Relaxed structures: Fm-3m Au(100) on Fm-3m SnTe(100)

9 cells of Au(100) on 4 of SnTe(100), with [01-1] along [011]; the film is strained by +2.8% and +2.8% in the plane and −5.2% along its normal. The learned potential PET-MAD placed the film on the substrate, for up to three pairs of terminations. DFT then relaxed up to 6 Å on each side of the interface, with the rest of the substrate held and the rest of the film rigid, and the same atoms of each slab alone.

The interface (Au54Sn28Te28), relaxed in r2SCAN+rVV10:
110
Lattice="8.9622 0 0 0 8.9622 0 0 0 44.8" pbc="T T F"
Te 2.231 2.232 6.707
Te 6.712 2.232 6.707
Te 2.231 6.713 6.707
Te 6.712 6.713 6.707
Sn 0 0.02 6.811
Sn 4.481 0.02 6.811
Sn 0 4.501 6.811
Sn 4.481 4.501 6.811
Sn 2.232 2.244 9.729
Sn 6.713 2.244 9.729
Sn 2.232 6.725 9.729
Sn 6.713 6.725 9.729
Te 4.465 4.472 9.794
Te 8.946 4.472 9.794
Te 4.465 8.953 9.794
Te 8.946 8.953 9.794
Sn 0 0 13.028
Sn 4.481 0 13.028
Te 2.24 2.24 13.028
Te 6.722 2.24 13.028
Sn 0 4.481 13.028
Sn 4.481 4.481 13.028
Te 2.24 6.722 13.028
Te 6.722 6.722 13.028
Te 0 0 16.197
Te 4.481 0 16.197
Sn 2.24 2.24 16.197
Sn 6.722 2.24 16.197
Te 0 4.481 16.197
Te 4.481 4.481 16.197
Sn 2.24 6.722 16.197
Sn 6.722 6.722 16.197
Sn 0 0 19.365
Sn 4.481 0 19.365
Te 2.24 2.24 19.365
Te 6.722 2.24 19.365
Sn 0 4.481 19.365
Sn 4.481 4.481 19.365
Te 2.24 6.722 19.365
Te 6.722 6.722 19.365
Sn 2.272 2.238 22.49
Sn 6.713 2.235 22.487
Te 4.486 4.465 22.459
Sn 2.28 6.668 22.497
Sn 6.705 6.671 22.492
Te 0.004 4.467 22.555
Te 0.005 8.947 22.583
Te 4.485 8.948 22.554
Te 6.769 2.181 25.548
Te 2.239 2.196 25.55
Te 2.268 6.681 25.551
Te 6.74 6.698 25.551
Sn 0.033 8.902 25.75
Sn 0.045 4.402 25.83
Sn 4.526 8.885 25.83
Sn 4.525 4.404 26.132
Au 3.021 2.836 28.183
Au 6.082 2.835 28.184
Au 3.016 5.902 28.183
Au 6.082 5.898 28.182
Au 0.074 2.901 28.365
Au 0.073 5.817 28.358
Au 0.075 8.84 28.431
Au 3.098 8.844 28.359
Au 6.014 8.842 28.363
Au 4.552 4.364 30.074
Au 4.555 1.453 30.224
Au 1.642 4.361 30.233
Au 7.463 4.361 30.226
Au 4.554 7.275 30.235
Au 1.599 1.403 30.261
Au 7.511 1.404 30.259
Au 1.595 7.319 30.263
Au 7.513 7.317 30.262
Au 0.073 2.881 32.179
Au 3.078 2.881 32.193
Au 6.033 2.881 32.192
Au 0.073 5.838 32.182
Au 3.076 5.838 32.194
Au 6.034 5.837 32.194
Au 0.073 8.842 32.189
Au 3.077 8.843 32.182
Au 6.034 8.843 32.18
Au 1.568 1.372 34.135
Au 4.555 1.372 34.135
Au 7.543 1.372 34.135
Au 1.568 4.359 34.135
Au 4.555 4.359 34.135
Au 7.543 4.359 34.135
Au 1.568 7.347 34.135
Au 4.555 7.347 34.135
Au 7.543 7.347 34.135
Au 0.075 2.862 36.108
Au 3.062 2.862 36.108
Au 6.049 2.862 36.108
Au 0.075 5.849 36.108
Au 3.062 5.849 36.108
Au 6.049 5.849 36.108
Au 0.075 8.837 36.108
Au 3.062 8.837 36.108
Au 6.049 8.837 36.108
Au 1.571 1.37 38.039
Au 4.559 1.37 38.039
Au 7.546 1.37 38.039
Au 1.571 4.357 38.039
Au 4.559 4.357 38.039
Au 7.546 4.357 38.039
Au 1.571 7.344 38.039
Au 4.559 7.344 38.039
Au 7.546 7.344 38.039

The strained slab of Fm-3m Au(100) alone (Au54), relaxed in r2SCAN+rVV10:
54
Lattice="8.9622 0 0 0 8.9622 0 0 0 23.04" pbc="T T F"
Au 0.081 2.854 6.744
Au 3.069 2.854 6.744
Au 6.056 2.854 6.744
Au 0.081 5.841 6.744
Au 3.069 5.841 6.744
Au 6.056 5.841 6.744
Au 0.081 8.829 6.744
Au 3.069 8.829 6.744
Au 6.056 8.829 6.744
Au 1.575 1.36 8.627
Au 4.562 1.36 8.627
Au 7.55 1.36 8.627
Au 1.575 4.348 8.627
Au 4.562 4.348 8.627
Au 7.55 4.348 8.627
Au 1.575 7.335 8.627
Au 4.562 7.335 8.627
Au 7.55 7.335 8.627
Au 0.081 2.854 10.568
Au 3.068 2.854 10.568
Au 6.056 2.854 10.568
Au 0.081 5.841 10.568
Au 3.068 5.841 10.568
Au 6.056 5.841 10.568
Au 0.081 8.829 10.568
Au 3.068 8.829 10.568
Au 6.056 8.829 10.568
Au 1.574 1.36 12.503
Au 4.562 1.36 12.503
Au 7.549 1.36 12.503
Au 1.574 4.348 12.503
Au 4.562 4.348 12.503
Au 7.549 4.348 12.503
Au 1.574 7.335 12.503
Au 4.562 7.335 12.503
Au 7.549 7.335 12.503
Au 0.081 2.85 14.476
Au 3.068 2.85 14.476
Au 6.056 2.85 14.476
Au 0.081 5.838 14.476
Au 3.068 5.838 14.476
Au 6.056 5.838 14.476
Au 0.081 8.825 14.476
Au 3.068 8.825 14.476
Au 6.056 8.825 14.476
Au 1.578 1.358 16.408
Au 4.565 1.358 16.408
Au 7.553 1.358 16.408
Au 1.578 4.345 16.408
Au 4.565 4.345 16.408
Au 7.553 4.345 16.408
Au 1.578 7.333 16.408
Au 4.565 7.333 16.408
Au 7.553 7.333 16.408
